Relaxed structures from a DFT study of OCHCHCO adsorbed on Co(0001)

They can include metastable forms and reference structures, such as a clean host or a free molecule. Learned potentials proposed many of the starting structures, and made any amorphous part.

A slab (C3Co64H2O2, net moment 103 μB), relaxed in rev-vdW-DF2 with the first 32 atoms held:
71
Lattice="9.913 0 0 -4.9565 8.5849 0 0 0 22.5" pbc="T T F"
Co 0 1.431 6
Co 2.478 1.431 6
Co 4.957 1.431 6
Co 7.435 1.431 6
Co -1.239 3.577 6
Co 1.239 3.577 6
Co 3.717 3.577 6
Co 6.196 3.577 6
Co -2.478 5.723 6
Co 0 5.723 6
Co 2.478 5.723 6
Co 4.957 5.723 6
Co -3.717 7.87 6
Co -1.239 7.87 6
Co 1.239 7.87 6
Co 3.717 7.87 6
Co 1.239 0.715 8.001
Co 3.717 0.715 8.001
Co 6.196 0.715 8.001
Co 8.674 0.715 8.001
Co 0 2.862 8.001
Co 2.478 2.862 8.001
Co 4.957 2.862 8.001
Co 7.435 2.862 8.001
Co -1.239 5.008 8.001
Co 1.239 5.008 8.001
Co 3.717 5.008 8.001
Co 6.196 5.008 8.001
Co -2.478 7.154 8.001
Co 0 7.154 8.001
Co 2.478 7.154 8.001
Co 4.957 7.154 8.001
Co 2.479 1.422 10.028
Co 4.963 1.429 10.03
Co 7.45 1.438 10.031
Co 1.233 3.565 10.038
Co 3.721 3.574 10.03
Co 6.198 3.577 10.029
Co -2.46 5.708 10.04
Co -0.008 5.712 10.046
Co 2.476 5.72 10.03
Co 4.956 5.726 10.04
Co -3.716 7.868 10.039
Co -1.229 7.868 10.024
Co 1.248 7.871 10.029
Co 3.726 7.864 10.032
Co 0.008 1.428 10.062
Co -1.226 3.587 10.063
Co -2.451 7.15 11.94
Co 1.291 0.666 12.022
Co 3.742 0.714 11.961
Co 6.201 0.709 11.974
Co 8.627 0.691 12.027
Co 0.015 2.846 12.043
Co 2.494 2.861 11.956
Co 4.946 2.857 11.967
Co 7.396 2.852 11.978
Co 1.25 5.006 11.96
Co 3.705 5.007 11.973
Co 6.164 5.023 11.954
Co 4.956 7.144 11.996
Co 0.017 7.162 11.963
Co 2.476 7.155 11.965
Co -1.26 5.044 12.092
C -0.239 1.281 13.528
H 7.471 2.907 13.754
C -1.4 3.446 13.752
O 0.662 0.406 13.878
O -1.414 4.733 13.998
C -0.293 2.596 14.093
H 0.461 2.933 14.811

A slab (C3Co64H2O2, net moment 104 μB), relaxed in rev-vdW-DF2 with the first 32 atoms held:
71
Lattice="9.913 0 0 -4.9565 8.5849 0 0 0 22.5" pbc="T T F"
Co 0 1.431 6
Co 2.478 1.431 6
Co 4.957 1.431 6
Co 7.435 1.431 6
Co -1.239 3.577 6
Co 1.239 3.577 6
Co 3.717 3.577 6
Co 6.196 3.577 6
Co -2.478 5.723 6
Co 0 5.723 6
Co 2.478 5.723 6
Co 4.957 5.723 6
Co -3.717 7.87 6
Co -1.239 7.87 6
Co 1.239 7.87 6
Co 3.717 7.87 6
Co 1.239 0.715 8.001
Co 3.717 0.715 8.001
Co 6.196 0.715 8.001
Co 8.674 0.715 8.001
Co 0 2.862 8.001
Co 2.478 2.862 8.001
Co 4.957 2.862 8.001
Co 7.435 2.862 8.001
Co -1.239 5.008 8.001
Co 1.239 5.008 8.001
Co 3.717 5.008 8.001
Co 6.196 5.008 8.001
Co -2.478 7.154 8.001
Co 0 7.154 8.001
Co 2.478 7.154 8.001
Co 4.957 7.154 8.001
Co 0.007 1.426 10.039
Co 2.477 1.422 10.04
Co 4.967 1.422 10.039
Co -1.225 3.566 10.037
Co 1.237 3.566 10.039
Co 3.721 3.571 10.022
Co 6.2 3.574 10.027
Co -2.475 5.717 10.025
Co 0.006 5.723 10.035
Co 2.484 5.726 10.037
Co 4.962 5.715 10.025
Co -3.711 7.874 10.035
Co -1.23 7.863 10.035
Co 7.442 1.418 10.063
Co 1.249 7.867 10.055
Co 3.717 7.871 10.065
Co 1.272 0.68 12.023
Co 3.695 0.715 11.962
Co 6.162 0.765 12.045
Co -0.009 2.899 12.022
Co 2.51 2.873 11.956
Co 4.956 2.862 11.967
Co 7.405 2.898 11.958
Co -1.24 5.009 11.963
Co 1.234 4.981 11.958
Co 3.72 4.998 11.967
Co 6.201 5.005 11.968
Co -2.472 7.143 11.963
Co -0.017 7.141 11.981
Co 2.51 7.091 12.049
Co 4.979 7.1 11.956
Co 8.632 0.688 12.076
O 0.024 1.435 13.475
C 7.649 0.123 13.604
O 1.548 8.048 13.646
C -0.432 1.174 14.703
C 8.305 0.5 14.829
H 0.184 1.53 15.535
H 7.866 0.253 15.798

A slab (C3Co64H2O2, net moment 103 μB), relaxed in rev-vdW-DF2 with the first 32 atoms held:
71
Lattice="9.913 0 0 -4.9565 8.5849 0 0 0 22.5" pbc="T T F"
Co 0 1.431 6
Co 2.478 1.431 6
Co 4.957 1.431 6
Co 7.435 1.431 6
Co -1.239 3.577 6
Co 1.239 3.577 6
Co 3.717 3.577 6
Co 6.196 3.577 6
Co -2.478 5.723 6
Co 0 5.723 6
Co 2.478 5.723 6
Co 4.957 5.723 6
Co -3.717 7.87 6
Co -1.239 7.87 6
Co 1.239 7.87 6
Co 3.717 7.87 6
Co 1.239 0.715 8.001
Co 3.717 0.715 8.001
Co 6.196 0.715 8.001
Co 8.674 0.715 8.001
Co 0 2.862 8.001
Co 2.478 2.862 8.001
Co 4.957 2.862 8.001
Co 7.435 2.862 8.001
Co -1.239 5.008 8.001
Co 1.239 5.008 8.001
Co 3.717 5.008 8.001
Co 6.196 5.008 8.001
Co -2.478 7.154 8.001
Co 0 7.154 8.001
Co 2.478 7.154 8.001
Co 4.957 7.154 8.001
Co 0.001 1.431 10.023
Co 2.479 1.435 10.022
Co 7.426 1.413 10.034
Co -1.239 3.587 10.015
Co 1.247 3.581 10.03
Co 3.725 3.577 10.03
Co 0.006 5.729 10.033
Co 2.482 5.723 10.036
Co 4.968 5.713 10.03
Co -3.698 7.859 10.046
Co -1.244 7.856 10.037
Co 3.725 7.862 10.029
Co 4.964 1.425 10.062
Co 6.194 3.568 10.053
Co -2.474 5.726 10.065
Co 1.246 7.881 10.053
Co 3.675 0.705 11.943
Co 1.23 0.731 11.963
Co 8.709 0.696 11.954
Co 4.889 2.844 12.035
Co 7.518 2.849 11.96
Co 0.014 2.869 11.961
Co 2.469 2.863 11.967
Co -1.218 4.986 12.044
Co 1.239 5.008 11.977
Co 3.715 5.006 11.964
Co 6.186 4.983 12.015
Co 0.026 7.159 11.962
Co 2.489 7.15 11.976
Co 4.947 7.151 11.957
Co 6.203 0.706 12.08
Co -2.461 7.191 12.082
C -2.364 5.425 13.547
O 5.995 2.133 13.557
C 7.004 3.012 13.855
C 6.623 4.43 13.991
O -2.325 6.653 13.955
H 7.792 2.593 14.5
H 5.841 4.703 14.717

A slab (C3Co64H2O2, net moment 103.4 μB), relaxed in rev-vdW-DF2 with the first 32 atoms held:
71
Lattice="9.913 0 0 -4.9565 8.5849 0 0 0 22.5" pbc="T T F"
Co 0 1.431 6
Co 2.478 1.431 6
Co 4.957 1.431 6
Co 7.435 1.431 6
Co -1.239 3.577 6
Co 1.239 3.577 6
Co 3.717 3.577 6
Co 6.196 3.577 6
Co -2.478 5.723 6
Co 0 5.723 6
Co 2.478 5.723 6
Co 4.957 5.723 6
Co -3.717 7.87 6
Co -1.239 7.87 6
Co 1.239 7.87 6
Co 3.717 7.87 6
Co 1.239 0.715 8.001
Co 3.717 0.715 8.001
Co 6.196 0.715 8.001
Co 8.674 0.715 8.001
Co 0 2.862 8.001
Co 2.478 2.862 8.001
Co 4.957 2.862 8.001
Co 7.435 2.862 8.001
Co -1.239 5.008 8.001
Co 1.239 5.008 8.001
Co 3.717 5.008 8.001
Co 6.196 5.008 8.001
Co -2.478 7.154 8.001
Co 0 7.154 8.001
Co 2.478 7.154 8.001
Co 4.957 7.154 8.001
Co 0.004 1.427 10.017
Co 2.483 1.422 10.019
Co 4.966 1.444 10.047
Co 7.441 1.437 10.038
Co 1.251 3.588 10.049
Co 3.742 3.574 10.039
Co -2.499 5.718 10.009
Co 0.012 5.715 10.037
Co 2.461 5.715 10.049
Co 4.958 5.71 10.042
Co -3.72 7.867 10.026
Co -1.237 7.862 10.02
Co 1.238 7.87 10.031
Co 3.715 7.855 10.02
Co -1.239 3.57 10.055
Co 6.222 3.57 10.098
Co 8.697 0.672 11.949
Co 2.524 2.829 11.941
Co 1.26 0.698 11.958
Co 3.736 0.719 11.964
Co 6.202 0.699 11.962
Co 0.085 2.812 11.981
Co 3.658 5.03 11.954
Co -1.294 5.096 11.959
Co 6.18 5.066 12.044
Co -2.48 7.174 11.959
Co -0.014 7.168 11.965
Co 2.458 7.152 11.975
Co 4.949 7.159 11.96
Co 7.514 2.756 12.118
Co 4.948 2.898 12.054
Co 1.193 4.992 12.109
C -1.071 4.005 13.45
O 5.708 4.005 13.646
O 0.245 3.931 13.688
C 6.558 3.073 14.1
C 7.964 3.143 14.185
H 6.076 2.266 14.667
H 8.439 2.38 14.814

A slab (C3Co64H2O2, net moment 103 μB), relaxed in rev-vdW-DF2 with the first 32 atoms held:
71
Lattice="9.913 0 0 -4.9565 8.5849 0 0 0 22.5" pbc="T T F"
Co 0 1.431 6
Co 2.478 1.431 6
Co 4.957 1.431 6
Co 7.435 1.431 6
Co -1.239 3.577 6
Co 1.239 3.577 6
Co 3.717 3.577 6
Co 6.196 3.577 6
Co -2.478 5.723 6
Co 0 5.723 6
Co 2.478 5.723 6
Co 4.957 5.723 6
Co -3.717 7.87 6
Co -1.239 7.87 6
Co 1.239 7.87 6
Co 3.717 7.87 6
Co 1.239 0.715 8.001
Co 3.717 0.715 8.001
Co 6.196 0.715 8.001
Co 8.674 0.715 8.001
Co 0 2.862 8.001
Co 2.478 2.862 8.001
Co 4.957 2.862 8.001
Co 7.435 2.862 8.001
Co -1.239 5.008 8.001
Co 1.239 5.008 8.001
Co 3.717 5.008 8.001
Co 6.196 5.008 8.001
Co -2.478 7.154 8.001
Co 0 7.154 8.001
Co 2.478 7.154 8.001
Co 4.957 7.154 8.001
Co 0.005 1.427 10.045
Co 2.484 1.426 10.02
Co 4.961 1.432 10.03
Co 7.437 1.446 10.01
Co 1.231 3.561 10.041
Co 3.723 3.578 10.031
Co 6.198 3.583 10.032
Co -2.457 5.704 10.046
Co -0.008 5.709 10.05
Co 2.475 5.714 10.031
Co 3.732 7.849 10.029
Co -1.228 7.868 10.022
Co 1.249 7.871 10.026
Co -1.225 3.587 10.07
Co 4.961 5.736 10.055
Co -3.72 7.857 10.05
Co -2.435 7.138 11.943
Co 1.311 0.678 11.988
Co 3.742 0.712 11.96
Co 6.19 0.708 11.969
Co 8.582 0.671 11.96
Co 0.012 2.809 12.044
Co 7.402 2.848 11.978
Co 2.498 2.863 11.958
Co 4.949 2.864 11.969
Co 1.252 4.993 11.962
Co 3.718 5.019 11.977
Co 6.171 5.027 11.964
Co 2.467 7.139 11.963
Co 0.016 7.157 11.962
Co -1.24 5.032 12.12
Co 4.966 7.181 12.089
C -0.295 1.108 13.469
O 0.523 0.118 13.764
H 7.533 2.84 13.757
C -1.312 3.323 13.751
O -1.261 4.609 14.008
C -0.253 2.402 14.081
H 0.517 2.675 14.81
